Relaxed structures from a DFT study of the Σ31 (7-32)[11-2] symmetric tilt grain boundary in bcc W

They can include metastable forms and reference structures, such as a clean host or a free molecule. Learned potentials proposed many of the starting structures, and made any amorphous part.

One form of the boundary (W64), relaxed in r2SCAN:
64
Lattice="7.7624 0 0 1.2937 5.0934 0 0 0 26.3844" pbc="T T T"
W 8.199 2.56 0.174
W 3.024 3.377 0.568
W 5.628 4.193 0.981
W 8.192 5.029 1.399
W 1.718 0.747 1.757
W 4.338 1.555 2.175
W 6.892 2.395 2.642
W 1.697 3.212 2.944
W 4.364 4.006 3.342
W 6.902 4.873 3.926
W 0.422 0.602 4.169
W 3.093 1.355 4.452
W 5.584 2.2 5.265
W 8.156 3.037 5.414
W 3.003 3.857 5.528
W 7.198 0.404 6.811
W 2.082 1.23 6.761
W 5.902 4.632 7.016
W 3.507 3.783 7.95
W 0.835 3.063 8.16
W 6.02 2.221 8.392
W 3.476 1.338 9.001
W 0.817 0.577 9.377
W 7.317 4.842 9.666
W 4.76 3.991 10.175
W 2.12 3.191 10.589
W 7.309 2.376 10.934
W 4.743 1.538 11.35
W 2.138 0.722 11.765
W 8.611 5.002 12.154
W 6.036 4.177 12.557
W 3.434 3.356 12.966
W 0.857 2.533 13.366
W 6.032 1.717 13.76
W 3.428 0.9 14.173
W 0.864 0.065 14.591
W 7.338 4.347 14.95
W 4.718 3.539 15.367
W 2.164 2.698 15.834
W 7.359 1.882 16.136
W 4.692 1.088 16.535
W 2.154 0.22 17.118
W 8.634 4.491 17.362
W 5.963 3.739 17.644
W 3.472 2.894 18.457
W 0.9 2.057 18.606
W 6.053 1.236 18.72
W 6.974 3.864 19.953
W 1.858 4.69 20.003
W 3.154 0.461 20.209
W 5.549 1.31 21.142
W 8.221 2.03 21.352
W 3.036 2.873 21.584
W 5.58 3.756 22.193
W 8.239 4.517 22.57
W 1.74 0.251 22.858
W 4.296 1.102 23.367
W 6.936 1.903 23.781
W 1.747 2.718 24.126
W 4.313 3.556 24.543
W 6.918 4.372 24.957
W 0.445 0.091 25.347
W 3.02 0.917 25.749
W 5.622 1.738 26.158

One form of the boundary (W64), relaxed in r2SCAN:
64
Lattice="7.7624 0 0 1.2937 5.0934 0 0 0 26.3844" pbc="T T T"
W 2.387 4.285 0.257
W 3.671 0.013 0.657
W 6.258 0.83 1.051
W 1.1 1.647 1.464
W 3.664 2.482 1.882
W 6.246 3.294 2.241
W 1.104 4.101 2.658
W 3.657 4.942 3.125
W 4.931 0.665 3.427
W 7.598 1.459 3.826
W 2.374 2.327 4.409
W 4.95 3.149 4.653
W 7.621 3.902 4.935
W 2.35 4.746 5.748
W 3.628 0.49 5.897
W 6.237 1.311 6.011
W 6.61 3.776 7.244
W 3.964 2.95 7.294
W 1.374 2.085 7.5
W 6.742 1.237 8.434
W 4.07 0.516 8.644
W 2.786 4.768 8.875
W 8.004 3.884 9.484
W 5.346 3.123 9.861
W 2.789 2.296 10.15
W 7.995 1.444 10.658
W 5.355 0.644 11.072
W 4.075 4.922 11.417
W 1.509 4.084 11.834
W 6.666 3.268 12.249
W 4.084 2.455 12.638
W 1.508 1.63 13.04
W 6.669 0.809 13.449
W 5.386 5.08 13.849
W 2.798 4.263 14.243
W 7.956 3.447 14.657
W 5.392 2.611 15.074
W 2.81 1.8 15.433
W 7.952 0.992 15.85
W 5.399 0.152 16.318
W 4.125 4.428 16.619
W 1.458 3.634 17.018
W 6.682 2.767 17.601
W 4.106 1.945 17.845
W 1.436 1.192 18.127
W 6.706 0.347 18.94
W 5.429 4.603 19.09
W 2.819 3.783 19.204
W 2.446 1.317 20.436
W 5.092 2.143 20.487
W 7.682 3.008 20.692
W 2.314 3.857 21.626
W 4.986 4.577 21.836
W 6.27 0.326 22.067
W 1.052 1.209 22.676
W 3.71 1.97 23.053
W 6.267 2.798 23.342
W 1.062 3.649 23.851
W 3.702 4.45 24.265
W 4.981 0.171 24.61
W 7.547 1.009 25.026
W 2.39 1.825 25.441
W 4.972 2.638 25.83
W 7.548 3.464 26.233

One form of the boundary (W128), relaxed in r2SCAN:
128
Lattice="7.7624 0 0 2.5875 10.1869 0 0 0 26.365" pbc="T T T"
W 2.64 4.309 0.124
W 3.932 9.416 0.115
W 3.911 0.048 0.508
W 5.226 5.141 0.53
W 6.521 0.869 0.924
W 7.806 5.95 0.907
W 2.654 6.775 1.321
W 1.341 1.682 1.386
W 3.923 2.525 1.738
W 5.211 7.61 1.74
W 6.535 3.32 2.128
W 7.787 8.407 2.071
W 1.362 4.11 2.544
W 2.654 9.235 2.488
W 3.926 4.998 2.962
W 5.206 10.082 2.969
W 5.205 0.708 3.235
W 6.479 5.804 3.284
W 9.143 6.541 3.635
W 7.829 1.399 3.952
W 2.671 2.341 4.286
W 3.918 7.583 4.374
W 5.237 3.246 4.497
W 6.454 8.299 4.512
W 9.09 8.922 4.702
W 7.904 3.91 4.869
W 2.663 4.83 5.528
W 5.275 0.968 5.848
W 5.228 5.668 5.751
W 7.9 6.353 5.835
W 2.658 0.196 5.91
W 2.746 9.728 6.61
W 6.507 3.642 7.029
W 7.757 8.813 7.045
W 3.825 2.937 7.13
W 1.258 2.268 7.191
W 5.16 7.989 7.221
W 2.531 7.114 7.394
W 6.458 1.242 8.161
W 7.627 6.346 8.289
W 3.809 0.469 8.486
W 5.056 5.529 8.51
W 2.502 4.699 8.75
W 3.882 9.828 8.886
W 7.726 3.866 9.333
W 9.053 8.974 9.322
W 5.103 3.07 9.69
W 6.401 8.18 9.727
W 2.531 2.274 10.001
W 3.816 7.347 10.047
W 7.736 1.434 10.491
W 9.031 6.516 10.496
W 5.116 0.612 10.893
W 6.382 5.699 10.939
W 3.813 4.883 11.274
W 5.129 9.987 11.297
W 1.244 4.061 11.691
W 2.544 9.149 11.706
W 6.405 3.24 12.096
W 7.717 8.328 12.111
W 3.832 2.426 12.478
W 5.119 7.515 12.507
W 1.255 1.602 12.882
W 2.539 6.7 12.908
W 6.418 0.77 13.297
W 7.71 5.877 13.307
W 5.124 5.045 13.713
W 6.439 10.139 13.69
W 2.543 4.237 14.089
W 3.829 9.318 14.107
W 7.695 3.412 14.504
W 9.009 8.505 14.569
W 5.139 2.577 14.922
W 6.427 7.662 14.921
W 2.563 1.78 15.254
W 3.815 6.866 15.311
W 7.696 0.951 15.67
W 8.988 6.077 15.726
W 6.424 5.189 16.145
W 5.144 0.104 16.151
W 5.144 9.479 16.418
W 3.871 4.382 16.467
W 1.207 3.646 16.817
W 2.521 8.788 17.135
W 7.678 7.845 17.469
W 6.432 2.604 17.556
W 3.896 1.888 17.694
W 5.113 6.941 17.68
W 1.26 1.265 17.884
W 2.446 6.277 18.052
W 7.687 5.357 18.71
W 5.122 4.519 18.933
W 2.45 3.834 19.017
W 5.075 9.219 19.03
W 7.691 9.991 19.093
W 7.604 0.459 19.792
W 2.593 1.374 20.227
W 3.843 6.545 20.211
W 6.524 7.25 20.312
W 5.19 2.198 20.403
W 9.092 7.919 20.374
W 7.819 3.073 20.577
W 3.892 8.945 21.344
W 2.722 3.84 21.472
W 5.294 4.658 21.693
W 6.541 9.717 21.668
W 7.848 5.488 21.933
W 6.467 0.359 22.068
W 1.296 1.213 22.505
W 2.624 6.321 22.515
W 3.949 2.006 22.91
W 5.247 7.117 22.872
W 6.534 2.84 23.23
W 7.818 7.912 23.183
W 1.319 3.671 23.678
W 2.614 8.753 23.674
W 3.967 4.488 24.121
W 5.233 9.574 24.075
W 5.221 0.2 24.48
W 6.537 5.304 24.456
W 7.806 1.038 24.888
W 9.106 6.125 24.874
W 2.633 1.858 25.294
W 3.944 6.947 25.279
W 5.231 2.672 25.689
W 6.518 7.761 25.661
W 7.811 3.487 26.091
W 9.095 8.585 26.065

One form of the boundary (W64), relaxed in r2SCAN:
64
Lattice="7.7624 0 0 1.2937 5.0934 0 0 0 26.3677" pbc="T T T"
W 8.397 3.954 0.179
W 3.204 4.774 0.611
W 4.483 0.491 0.969
W 7.101 1.307 1.373
W 1.937 2.146 1.787
W 4.464 2.951 2.179
W 7.094 3.789 2.532
W 1.914 4.632 3.148
W 3.178 0.309 3.448
W 5.764 1.114 3.69
W 0.741 2.055 4.06
W 3.234 2.755 4.76
W 5.859 3.508 4.842
W 7.148 1.289 6.005
W 4.528 0.747 6.167
W 3.252 5.025 6.244
W 8.435 3.906 6.784
W 5.813 3.291 7.451
W 3.249 2.498 7.702
W 0.696 1.609 8.176
W 5.837 0.786 8.59
W 3.238 0.017 8.929
W 1.962 4.256 9.292
W 7.141 3.437 9.758
W 4.535 2.626 10.162
W 1.967 1.799 10.553
W 7.134 0.967 10.953
W 4.549 0.155 11.356
W 3.258 4.434 11.746
W 8.434 3.609 12.152
W 5.846 2.788 12.551
W 3.264 1.969 12.963
W 0.659 1.139 13.363
W 5.852 0.319 13.795
W 4.573 4.603 14.153
W 1.955 3.786 14.556
W 7.119 2.947 14.971
W 4.592 2.142 15.363
W 1.962 1.304 15.716
W 7.143 0.462 16.332
W 5.878 4.785 16.632
W 3.292 3.98 16.873
W 8.315 3.039 17.244
W 5.822 2.339 17.944
W 3.197 1.586 18.026
W 1.908 3.804 19.189
W 5.804 0.069 19.428
W 4.528 4.346 19.351
W 0.622 1.188 19.967
W 3.243 1.802 20.634
W 5.808 2.596 20.886
W 8.36 3.484 21.36
W 3.219 4.308 21.774
W 5.818 5.077 22.113
W 7.094 0.837 22.476
W 1.915 1.656 22.942
W 4.521 2.467 23.346
W 7.089 3.295 23.737
W 1.922 4.127 24.137
W 4.507 4.939 24.54
W 5.798 0.66 24.93
W 0.622 1.485 25.335
W 3.211 2.306 25.735
W 5.792 3.125 26.147

One form of the boundary (W126), relaxed in r2SCAN:
126
Lattice="7.7624 0 0 2.5875 10.1869 0 0 0 26.0022" pbc="T T T"
W 4.477 4.847 0.329
W 5.765 9.945 0.33
W 5.775 0.569 0.717
W 7.06 5.664 0.715
W 0.589 1.392 1.102
W 1.877 6.489 1.142
W 3.181 2.217 1.506
W 4.459 7.312 1.546
W 5.765 3.035 1.914
W 7.054 8.126 1.951
W 8.364 3.866 2.309
W 9.65 8.946 2.362
W 3.174 4.695 2.76
W 4.457 9.763 2.756
W 4.458 0.393 3.118
W 5.744 5.506 3.134
W 7.071 1.212 3.514
W 8.354 6.31 3.558
W 1.915 2.055 3.89
W 3.154 7.144 4.029
W 4.443 2.873 4.301
W 5.715 7.954 4.338
W 7.075 3.706 4.645
W 8.367 8.758 4.737
W 1.894 4.557 5.284
W 3.148 9.6 5.305
W 3.133 0.231 5.551
W 4.449 5.344 5.58
W 5.751 1.02 5.824
W 7.099 6.1 5.891
W 0.734 1.997 6.13
W 1.85 6.904 6.673
W 3.223 2.703 6.808
W 5.844 3.48 6.927
W 4.414 7.777 6.866
W 7.053 8.542 6.956
W 7.184 1.373 8.099
W 4.522 0.76 8.221
W 5.952 5.904 8.222
W 3.267 5.036 8.276
W 4.532 10.156 8.28
W 8.445 4.159 8.609
W 9.678 9.007 8.631
W 5.864 3.377 9.492
W 7.172 8.422 9.466
W 3.275 2.582 9.702
W 4.562 7.658 9.696
W 1.973 6.76 9.963
W 0.761 1.763 10.189
W 7.197 5.962 10.547
W 5.881 0.872 10.592
W 3.266 0.092 10.927
W 4.556 5.199 10.917
W 1.996 4.374 11.241
W 3.286 9.432 11.236
W 8.485 8.606 11.713
W 7.183 3.532 11.757
W 5.853 7.802 12.138
W 4.559 2.716 12.16
W 2.003 1.897 12.539
W 3.279 6.984 12.49
W 7.173 1.061 12.938
W 8.467 6.147 12.909
W 4.585 0.242 13.331
W 5.873 5.339 13.33
W 3.29 4.522 13.716
W 4.575 9.618 13.718
W 8.473 3.698 14.143
W 9.76 8.794 14.103
W 5.891 2.875 14.547
W 7.169 7.97 14.508
W 4.585 7.152 14.915
W 3.296 2.061 14.952
W 1.986 6.321 15.31
W 0.7 1.241 15.363
W 5.893 0.424 15.757
W 7.176 5.492 15.761
W 4.606 4.681 16.135
W 5.892 9.794 16.119
W 3.278 8.975 16.515
W 1.996 3.876 16.559
W 8.435 8.132 16.891
W 7.196 3.043 17.03
W 4.635 2.233 17.339
W 5.907 7.314 17.303
W 3.274 6.481 17.646
W 1.983 1.429 17.738
W 7.202 0.587 18.306
W 8.456 5.63 18.285
W 5.901 4.843 18.581
W 7.217 9.956 18.552
W 4.599 9.167 18.825
W 3.25 4.087 18.892
W 9.616 8.19 19.131
W 8.499 3.282 19.674
W 7.127 7.484 19.809
W 5.936 2.41 19.867
W 4.506 6.707 19.929
W 3.297 1.645 19.957
W 3.165 8.814 21.101
W 4.398 4.283 21.223
W 5.828 9.427 21.222
W 5.818 0.031 21.281
W 7.083 5.151 21.277
W 0.672 1.18 21.632
W 1.905 6.027 21.61
W 3.178 1.765 22.467
W 4.486 6.81 22.493
W 5.788 2.529 22.697
W 7.075 7.605 22.703
W 8.377 3.427 22.964
W 9.589 8.424 23.19
W 3.153 4.224 23.549
W 4.469 9.315 23.593
W 5.794 4.988 23.918
W 7.083 10.095 23.928
W 7.064 0.755 24.237
W 8.354 5.813 24.242
W 1.865 1.581 24.715
W 3.167 6.655 24.758
W 4.497 2.385 25.139
W 5.791 7.471 25.161
W 7.071 3.203 25.491
W 8.347 8.29 25.54
W 1.883 4.04 25.91
W 3.176 9.125 25.939

The cleaved cell (W64), relaxed in r2SCAN:
64
Lattice="7.7624 0 0 1.2937 5.0934 0 0 0 39.3844" pbc="T T F"
W 2.186 1.209 7.07
W 7.408 0.4 7.442
W 6.083 4.687 7.799
W 3.47 3.887 8.108
W 0.873 3.032 8.446
W 6.023 2.224 8.838
W 3.435 1.393 9.257
W 0.821 0.556 9.689
W 7.291 4.833 10.08
W 4.698 4.015 10.492
W 2.118 3.187 10.888
W 7.3 2.379 11.279
W 4.728 1.554 11.699
W 2.14 0.734 12.105
W 8.616 5.005 12.503
W 6.024 4.182 12.899
W 3.429 3.368 13.307
W 0.855 2.54 13.702
W 6.023 1.723 14.093
W 3.42 0.905 14.506
W 0.855 0.071 14.926
W 7.327 4.351 15.283
W 4.707 3.543 15.7
W 2.157 2.705 16.168
W 7.355 1.887 16.472
W 4.686 1.095 16.872
W 2.149 0.223 17.457
W 8.63 4.494 17.701
W 5.959 3.748 17.974
W 3.473 2.893 18.797
W 0.907 2.062 18.944
W 6.061 1.245 19.056
W 6.953 3.859 20.287
W 1.842 4.688 20.341
W 3.139 0.456 20.538
W 5.535 1.305 21.474
W 8.201 2.024 21.68
W 3.022 2.865 21.914
W 5.565 3.751 22.525
W 8.227 4.51 22.901
W 1.725 0.248 23.195
W 4.282 1.096 23.702
W 6.92 1.897 24.116
W 1.733 2.713 24.458
W 4.299 3.551 24.877
W 6.905 4.365 25.291
W 0.439 0.086 25.677
W 3.011 0.917 26.076
W 5.609 1.732 26.486
W 8.201 2.553 26.883
W 3.018 3.376 27.281
W 5.608 4.195 27.686
W 8.18 5.02 28.107
W 1.703 0.735 28.495
W 4.283 1.563 28.892
W 6.876 2.382 29.306
W 1.701 3.196 29.696
W 4.315 4.034 30.128
W 6.904 4.865 30.548
W 0.46 0.58 30.94
W 3.059 1.434 31.275
W 5.67 2.232 31.586
W 8.29 3.041 31.945
W 3.066 3.848 32.314
